Relaxed structures from a DFT study of Al on N's site in a stack of amorphous HfO2 between TiN(001) electrodes with 5.2 more O per nm²

They can include metastable forms and reference structures, such as a clean host or a free molecule. Learned potentials proposed many of the starting structures, and made any amorphous part.

A periodic cell (AlHf53N64O118Ti65), relaxed in r2SCAN:
301
Lattice="10.79 0 0 0 10.79 0 0.7237 -0.3621 28.615" pbc="T T T"
Ti 3.487 3.968 0.028
N 2.124 10.238 0.02
Ti 4.367 10.691 0.039
N 3.921 1.927 0.116
Ti 10.117 3.15 0.075
N 9.709 5.228 0.08
N 3.022 6.095 0.085
N 7.236 6.899 0.127
Ti 2.53 8.162 0.075
N 8.886 9.397 0.119
N 6.375 0.274 0.206
N 10.5 1.105 0.231
N 8.013 2.738 0.235
N 1.384 3.561 0.193
N 5.577 4.42 0.18
N 0.547 7.724 0.167
N 4.794 8.587 0.152
Ti 6.426 0.292 2.236
N 8.455 0.675 2.227
Ti 10.491 1.058 2.25
N 1.814 1.508 2.198
Ti 3.932 1.935 2.208
N 5.97 2.332 2.229
Ti 8.002 2.738 2.243
N 10.11 3.166 2.216
Ti 1.421 3.56 2.234
N 3.48 3.999 2.16
Ti 5.562 4.396 2.226
N 7.641 4.829 2.204
N 0.981 5.654 2.203
Ti 3.045 6.068 2.208
N 5.143 6.497 2.182
Ti 7.246 6.901 2.241
N 9.284 7.318 2.185
Ti 0.524 7.767 2.213
N 2.636 8.164 2.164
Ti 4.752 8.573 2.198
N 6.817 8.986 2.196
Ti 8.905 9.398 2.222
N 0.142 9.813 2.243
Ti 2.158 10.233 2.191
N 4.298 10.642 2.169
Ti 9.708 5.259 2.256
N 6.384 0.265 4.335
N 3.897 1.922 4.33
Ti 10.127 3.169 4.339
Ti 3.472 3.99 4.264
N 5.557 4.412 4.33
N 9.71 5.245 4.335
N 3.069 6.072 4.309
Ti 5.142 6.492 4.34
N 7.223 6.905 4.314
N 0.574 7.739 4.333
Ti 2.656 8.16 4.303
N 4.725 8.574 4.295
N 8.878 9.399 4.333
N 2.229 10.23 4.309
Ti 4.289 10.641 4.278
Ti 8.468 0.688 4.371
N 10.531 1.094 4.352
Ti 1.819 1.51 4.353
Ti 5.971 2.333 4.396
N 8.044 2.749 4.353
N 1.405 3.582 4.357
Ti 7.641 4.816 4.357
Ti 0.991 5.65 4.359
Ti 9.296 7.317 4.351
Ti 6.789 8.989 4.362
Ti 0.165 9.822 4.39
Ti 6.375 0.255 6.429
Ti 10.514 1.085 6.44
Ti 8.034 2.73 6.446
N 3.487 3.987 6.38
Ti 5.511 4.393 6.399
Ti 9.705 5.239 6.423
Ti 3.075 6.015 6.422
N 5.153 6.5 6.444
Ti 7.25 6.908 6.402
Ti 0.585 7.749 6.449
N 2.656 8.155 6.449
Ti 4.707 8.612 6.378
Ti 8.868 9.416 6.443
Ti 2.266 10.261 6.435
N 4.315 10.641 6.411
N 8.454 0.678 6.504
N 1.824 1.511 6.494
Ti 3.905 1.947 6.497
N 5.97 2.334 6.514
N 10.123 3.167 6.504
Ti 1.474 3.581 6.537
N 7.629 4.822 6.496
N 1.002 5.663 6.461
N 9.306 7.328 6.498
N 6.796 8.982 6.508
N 0.175 9.814 6.507
N 3.102 6.025 8.448
N 10.544 1.097 8.519
N 3.907 1.805 8.461
N 8.018 2.749 8.544
N 9.678 5.26 8.506
Ti 1.095 5.647 8.532
Ti 5.174 6.622 8.45
N 7.232 6.878 8.486
N 4.71 8.588 8.495
N 2.277 10.239 8.521
N 6.374 0.257 8.602
Ti 1.843 1.511 8.6
Ti 6 2.212 8.581
N 1.326 3.567 8.607
Ti 7.767 4.866 8.649
Ti 9.256 7.362 8.629
N 0.63 7.748 8.597
Ti 2.715 8.177 8.563
Ti 6.758 8.967 8.62
N 8.859 9.392 8.563
Ti 10.97 9.829 8.624
Ti 10.043 3.109 8.668
Ti 8.501 0.663 8.834
Ti 4.287 -0.083 9.013
Al 4.276 4.349 9.376
O 5.591 3.225 10.158
O 5.045 5.766 10.267
O 0.876 5.619 10.542
O 2.782 7.971 10.484
O 0.29 9.746 10.542
O 8.733 0.731 10.608
O 10.257 3.417 10.57
O 3.233 3.636 10.567
Ti 1.368 3.696 10.639
O 7.815 4.888 10.625
O 9.445 7.396 10.574
O 6.3 8.348 10.649
O 1.717 1.566 10.746
O 4.261 0.371 10.755
Hf 0.83 7.815 11.203
Hf 9.663 5.317 11.516
Hf 4.52 7.565 11.507
Hf 6.215 4.419 11.756
Hf 3.641 1.947 11.872
Hf 7.944 8.409 11.876
Hf 0.853 0.197 12.07
O 6.92 2.494 12.305
O 7.19 10.311 12.361
Hf 8.314 1.16 12.488
O 10.888 6.624 12.65
O 1.564 9.145 12.627
O 1.9 3.686 12.651
O 5.428 6.152 12.696
O 8.28 6.536 12.716
O 2.917 6.786 12.803
O 4.458 8.943 12.946
O 9.58 9.017 12.904
O 10.344 1.406 13.013
O 4.525 3.573 12.991
O 2.404 0.976 13.148
O 9.831 4.201 13.129
O 4.851 1.074 13.636
O 6.926 8.233 13.746
O 6.979 4.401 13.758
Hf 3.249 5.165 13.888
Hf 0.475 3.234 14.041
Hf 6.008 10.042 14.038
Hf 9.691 7.393 14.11
Hf 2.77 8.541 14.196
Hf 6.06 2.708 14.374
Hf 6.589 6.292 14.416
O 7.4 1.045 14.48
O 1.548 4.859 14.958
O 0.756 7.748 14.951
Hf 3.222 0.889 15.168
O 4.9 5.2 15.213
O 4.302 9.791 15.242
O 1.8 10.079 15.195
O 8.472 6.035 15.303
O 3.156 6.92 15.434
O 1.631 2.096 15.496
O 9.205 8.545 15.727
O 9.989 0.551 15.807
O 10.1 3.269 15.789
O 4.646 2.379 15.889
O 6.767 9.917 16.033
O 7.256 2.925 16.242
O 6.241 7.247 16.261
Hf 10.949 9.483 16.269
Hf 8.121 0.773 16.511
Hf 8.747 4.478 16.517
Hf 1.332 6.427 16.54
Hf 11.12 1.923 17.079
Hf 4.532 6.371 17.058
O 3.429 0.405 17.181
Hf 7.784 8.291 17.242
O 10.448 5.49 17.261
Hf 4.98 9.84 17.308
O 0.703 8.026 17.522
O 3.984 8.228 17.6
Hf 5.585 2.787 17.68
O 0.698 0.022 17.823
O 8.887 9.984 17.773
O 6.413 0.875 17.857
O 5.687 4.773 17.913
O 2.709 5.786 17.872
O 9.272 1.813 18.023
O 8.145 6.668 18.311
O 8.311 4.319 18.432
O 1.617 2.229 18.597
O 6.42 8.985 18.59
Hf 2.557 0.435 19.04
O 4.428 2.067 19.176
Hf 9.903 5.906 19.215
O 4.871 6.543 19.389
O 4.454 10.265 19.43
Hf 10.03 10.467 19.436
O 10.602 3.972 19.537
O 6.727 2.819 19.67
Hf 6.791 5.501 19.654
O 9.613 8.386 19.848
Hf 8.817 2.845 19.884
Hf 6.229 0.66 19.965
Hf 2.886 6.11 20.019
O 0.893 6.565 20.001
O 1.263 9.908 19.979
O 2.875 4.108 20.134
O 8.262 0.665 20.275
Hf 5.164 8.4 20.345
O 10.53 1.503 20.452
O 7.089 7.323 20.604
Hf 1.216 2.967 20.659
O 8.59 5.086 20.687
O 2.614 1.357 20.849
O 3.009 8.032 20.793
Hf 4.416 3.042 20.995
Hf 0.759 8.325 21.112
O 5.605 4.675 21.335
O 6.387 9.787 21.288
Hf 8.446 8.477 21.645
O 10.114 9.891 21.57
O 5.456 1.428 21.716
O 8.875 2.868 21.98
O 11.347 4.317 22.074
O 2.95 5.919 22.134
O 9.853 7.128 22.078
O 5.176 7.426 22.183
Hf 9.568 0.97 22.379
O 3.846 9.992 22.391
O 3 3.01 22.538
Hf 9.412 5.009 22.697
Hf 2.719 0.83 22.866
O 0.697 1.409 22.958
O 1.373 8.365 23.044
O 8.134 10.319 22.955
Hf 3.438 7.87 23.111
Hf 5.78 -0.15 23.193
Hf 5.837 5.604 23.204
O 7.701 6.021 23.21
Hf 1.997 4.747 23.488
O 4.235 1.177 24.2
O 10.882 5.76 24.198
O 6.417 3.787 24.26
O 6.828 1.135 24.402
O 9.293 3.898 24.426
O 3.947 4.527 24.391
O 6.582 9.201 24.446
O 9.453 1.189 24.526
O 1.872 -0.02 24.568
O 2.411 6.63 24.627
O 4.954 6.82 24.586
O 9.653 8.839 24.588
O 4.055 9.124 24.672
O 1.215 3.351 24.839
Hf 11.214 7.721 24.838
Hf 4.872 2.844 25.131
Hf 8.306 10.178 25.127
Hf 11.406 1.459 25.249
Hf 7.929 2.632 25.259
Hf 10.508 4.622 25.979
Hf 5.6 8.287 25.974
Hf 3.692 5.793 26.092
Hf 2.98 9.955 26.118
O 1.252 8.858 26.377
O 6.254 2.539 26.57
O 10.198 6.687 26.574
O 10.279 -0.158 26.73
O 8.101 0.999 26.736
O 2.294 1.073 26.736
O 8.507 4.217 26.742
O 1.706 5.254 26.747
O 7.533 8.835 26.72
O 10.663 2.684 26.813
O 4.056 3.806 26.76
O 5.719 6.267 26.79
O 3.614 7.829 26.807
O 4.971 10.164 26.785
Ti 11.386 9.585 28.07
Ti 9.165 0.418 28.223
Ti 6.749 1.921 28.247
Ti 10.036 6.894 28.407
Ti 8.319 4.442 28.539
Ti 2.485 1.167 28.585
Ti 1.701 5.261 28.592
Ti 5.93 6.141 28.59
Ti 7.565 8.638 28.554

A periodic cell (Hf53N65O118Ti65), relaxed in r2SCAN:
301
Lattice="10.79 0 0 0 10.79 0 0.7237 -0.3621 28.615" pbc="T T T"
Ti 3.495 3.95 0.024
N 2.128 10.221 0.019
Ti 4.374 10.672 0.041
N 3.923 1.906 0.116
Ti 10.118 3.127 0.076
N 9.713 5.208 0.074
N 3.026 6.075 0.081
N 7.24 6.876 0.126
Ti 2.525 8.146 0.074
N 8.89 9.375 0.12
N 6.382 0.25 0.203
N 10.502 1.082 0.23
N 8.017 2.714 0.229
N 1.388 3.541 0.195
N 5.577 4.398 0.17
N 0.55 7.707 0.167
N 4.8 8.567 0.153
Ti 6.431 0.258 2.239
N 8.462 0.648 2.23
N 1.817 1.485 2.195
Ti 3.934 1.916 2.208
N 5.975 2.307 2.222
Ti 8.018 2.704 2.236
N 10.116 3.14 2.21
Ti 1.414 3.535 2.233
N 3.486 3.976 2.155
Ti 5.577 4.377 2.219
N 7.646 4.803 2.193
N 0.985 5.631 2.2
Ti 3.054 6.045 2.2
N 5.149 6.472 2.176
Ti 7.25 6.887 2.232
N 9.288 7.295 2.19
Ti 0.525 7.744 2.218
N 2.639 8.139 2.163
Ti 4.761 8.539 2.196
N 6.824 8.954 2.194
Ti 8.906 9.378 2.225
N 0.146 9.79 2.247
Ti 2.162 10.213 2.193
N 4.303 10.615 2.169
Ti 10.497 1.032 2.251
Ti 9.705 5.23 2.252
N 6.393 0.231 4.331
N 3.901 1.891 4.318
Ti 10.127 3.16 4.326
Ti 3.474 3.966 4.253
N 5.566 4.376 4.327
Ti 7.656 4.787 4.319
N 3.069 6.052 4.303
Ti 5.152 6.45 4.335
N 7.225 6.868 4.331
N 0.574 7.714 4.331
Ti 2.655 8.143 4.3
N 4.732 8.538 4.302
N 8.882 9.366 4.344
N 2.233 10.205 4.308
Ti 4.303 10.607 4.281
Ti 8.472 0.662 4.381
N 10.537 1.071 4.36
Ti 1.825 1.484 4.364
Ti 5.982 2.297 4.374
N 8.054 2.724 4.352
N 1.411 3.562 4.352
N 9.715 5.221 4.355
Ti 0.991 5.637 4.359
Ti 9.3 7.275 4.354
Ti 6.803 8.959 4.352
Ti 0.158 9.782 4.394
Ti 6.385 0.161 6.4
Ti 3.889 1.927 6.449
N 3.494 3.965 6.355
Ti 5.526 4.365 6.402
N 7.651 4.791 6.45
Ti 3.081 5.982 6.412
Ti 0.579 7.727 6.441
N 2.649 8.152 6.426
Ti 4.733 8.533 6.404
Ti 2.283 10.246 6.424
N 4.324 10.588 6.392
N 8.47 0.642 6.508
Ti 10.54 1.078 6.461
N 1.832 1.498 6.498
N 5.986 2.276 6.47
Ti 8.093 2.725 6.457
N 10.146 3.151 6.506
Ti 1.474 3.568 6.541
Ti 9.695 5.202 6.471
N 0.995 5.644 6.467
N 5.145 6.448 6.457
Ti 7.241 6.862 6.462
N 9.304 7.294 6.515
N 6.799 8.922 6.519
Ti 8.854 9.375 6.462
N 0.171 9.796 6.516
Ti 5.931 2.139 8.43
N 5.666 4.461 8.44
N 3.037 6.184 8.393
N 10.56 1.093 8.544
N 3.969 1.739 8.453
N 8.097 2.731 8.501
Ti 5.012 6.42 8.539
N 7.257 6.85 8.502
N 4.702 8.529 8.533
N 2.281 10.239 8.517
N 6.367 0.21 8.569
Ti 1.921 1.507 8.597
N 1.415 3.58 8.617
N 9.661 5.221 8.561
Ti 1.123 5.675 8.559
N 0.614 7.74 8.573
Ti 2.671 8.204 8.566
N 8.851 9.362 8.595
Ti 9.278 7.314 8.685
Ti 6.738 8.896 8.741
Ti 10.965 9.816 8.661
Ti 8.506 0.648 8.801
Ti 10.117 3.122 8.796
Ti 7.651 4.752 8.867
Ti 4.315 10.645 8.995
O 5.862 3.705 9.622
O 5.067 6.049 10.395
O 1.013 5.643 10.524
O 2.737 8.076 10.493
O 8.614 0.852 10.581
O 10.418 3.429 10.598
Ti 1.773 3.765 10.647
O 9.491 7.347 10.617
O 0.28 9.745 10.572
O 1.848 1.625 10.732
O 6.387 8.51 10.656
O 4.321 0.224 10.763
O 3.608 3.556 10.835
O 7.754 4.863 10.778
Hf 0.861 7.808 11.376
Hf 9.683 5.229 11.51
Hf 4.461 7.69 11.499
Hf 5.787 4.476 11.672
Hf 3.83 1.794 11.928
Hf 8.009 8.422 11.938
Hf 0.844 0.301 12.022
O 6.356 2.423 11.996
Hf 8.141 1.413 12.404
O 7.361 10.389 12.482
O 1.759 3.954 12.639
O 10.887 6.46 12.703
O 1.553 9.273 12.68
O 5.155 6.183 12.811
O 8.252 6.55 12.763
O 2.756 6.944 12.763
O 10.246 1.419 12.923
O 9.687 8.853 12.934
O 4.434 9.054 12.974
O 9.658 4.068 13.11
O 2.37 1.086 13.164
O 4.336 3.604 13.203
O 6.85 4.391 13.534
O 4.811 1.091 13.734
O 6.828 8.244 13.685
Hf 3.173 5.28 13.891
Hf 0.433 3.271 14.006
Hf 6.003 10.083 14.043
Hf 9.721 7.262 14.156
Hf 2.755 8.614 14.23
O 7.346 1.276 14.426
Hf 5.891 2.859 14.435
Hf 6.576 6.279 14.354
O 1.487 4.912 14.998
O 0.778 7.77 14.969
Hf 3.171 0.932 15.207
O 1.771 10.127 15.238
O 4.949 5.149 15.259
O 8.422 5.926 15.277
O 4.289 9.831 15.27
O 3.187 6.912 15.395
O 1.576 2.138 15.482
O 9.182 8.465 15.728
O 9.944 0.573 15.781
O 10.081 3.302 15.771
O 4.565 2.418 15.976
O 6.778 9.99 15.986
O 6.255 7.272 16.217
O 7.19 3.024 16.262
Hf 10.891 9.496 16.263
Hf 8.085 0.868 16.457
Hf 8.739 4.471 16.575
Hf 1.335 6.453 16.575
Hf 4.564 6.378 17.042
Hf 11.089 1.946 17.068
O 3.389 0.414 17.202
Hf 7.762 8.325 17.241
O 10.437 5.536 17.287
Hf 4.955 9.869 17.308
O 0.693 8.07 17.528
O 3.986 8.237 17.559
Hf 5.56 2.821 17.722
O 8.889 10.011 17.738
O 0.647 0.052 17.825
O 6.399 0.909 17.843
O 2.733 5.808 17.873
O 9.213 1.917 17.958
O 5.665 4.803 17.971
O 8.127 6.708 18.309
O 8.271 4.368 18.492
O 1.597 2.254 18.581
O 6.404 9.034 18.588
Hf 2.524 0.45 19.049
O 4.408 2.067 19.199
Hf 9.878 5.956 19.241
O 4.871 6.592 19.404
O 4.425 10.274 19.433
Hf 10.013 10.439 19.432
O 10.576 3.995 19.539
O 6.707 2.814 19.696
Hf 6.78 5.538 19.684
Hf 8.798 2.857 19.887
O 9.616 8.359 19.852
Hf 6.218 0.665 19.958
Hf 2.897 6.119 20.02
O 0.904 6.57 19.993
O 1.25 9.902 19.97
O 2.873 4.117 20.144
O 8.257 0.667 20.24
O 10.516 1.502 20.425
Hf 5.15 8.431 20.37
Hf 1.195 2.986 20.629
O 7.09 7.36 20.618
O 8.583 5.117 20.721
O 2.998 8.039 20.807
O 2.582 1.372 20.854
Hf 4.416 3.049 21.013
Hf 0.768 8.322 21.116
O 5.603 4.694 21.346
O 6.383 9.81 21.296
O 10.103 9.883 21.566
O 5.443 1.428 21.723
Hf 8.452 8.467 21.687
O 8.875 2.865 21.977
O 0.56 4.313 22.076
O 2.949 5.921 22.138
O 9.879 7.124 22.081
O 5.175 7.437 22.193
Hf 9.571 0.97 22.374
O 3.842 9.993 22.384
O 3.025 3.006 22.563
Hf 9.421 5.013 22.706
Hf 2.718 0.833 22.864
O 0.691 1.397 22.958
O 8.138 10.319 22.958
Hf 3.435 7.865 23.12
O 1.374 8.368 23.053
Hf 5.773 -0.15 23.199
Hf 5.85 5.611 23.219
O 7.712 6.053 23.22
Hf 2.004 4.741 23.491
O 4.234 1.164 24.209
O 10.888 5.751 24.203
O 6.425 3.795 24.258
O 6.825 1.142 24.395
O 9.294 3.894 24.425
O 3.953 4.53 24.397
O 6.587 9.198 24.448
O 9.452 1.184 24.524
O 1.876 -0.025 24.566
O 2.412 6.625 24.632
O 4.955 6.819 24.591
O 9.647 8.822 24.574
O 4.064 9.124 24.67
O 1.216 3.34 24.836
Hf 11.215 7.712 24.838
Hf 4.878 2.839 25.122
Hf 8.313 10.171 25.128
Hf 11.406 1.45 25.246
Hf 7.933 2.626 25.262
Hf 10.51 4.608 25.983
Hf 5.606 8.28 25.976
Hf 3.694 5.782 26.098
Hf 2.983 9.946 26.116
O 1.256 8.848 26.373
O 6.253 2.527 26.565
O 10.201 6.677 26.575
O 10.273 -0.18 26.726
O 8.099 0.982 26.731
O 2.294 1.058 26.738
O 8.514 4.199 26.742
O 1.709 5.238 26.747
O 7.54 8.817 26.718
O 10.668 2.668 26.811
O 4.056 3.788 26.757
O 5.722 6.253 26.788
O 3.619 7.819 26.807
O 4.974 10.151 26.787
Ti 11.388 9.567 28.069
Ti 9.163 0.397 28.219
Ti 6.747 1.903 28.242
Ti 10.041 6.875 28.406
Ti 8.325 4.416 28.548
Ti 2.491 1.147 28.583
Ti 1.702 5.239 28.591
Ti 5.938 6.118 28.586
Ti 7.571 8.622 28.553
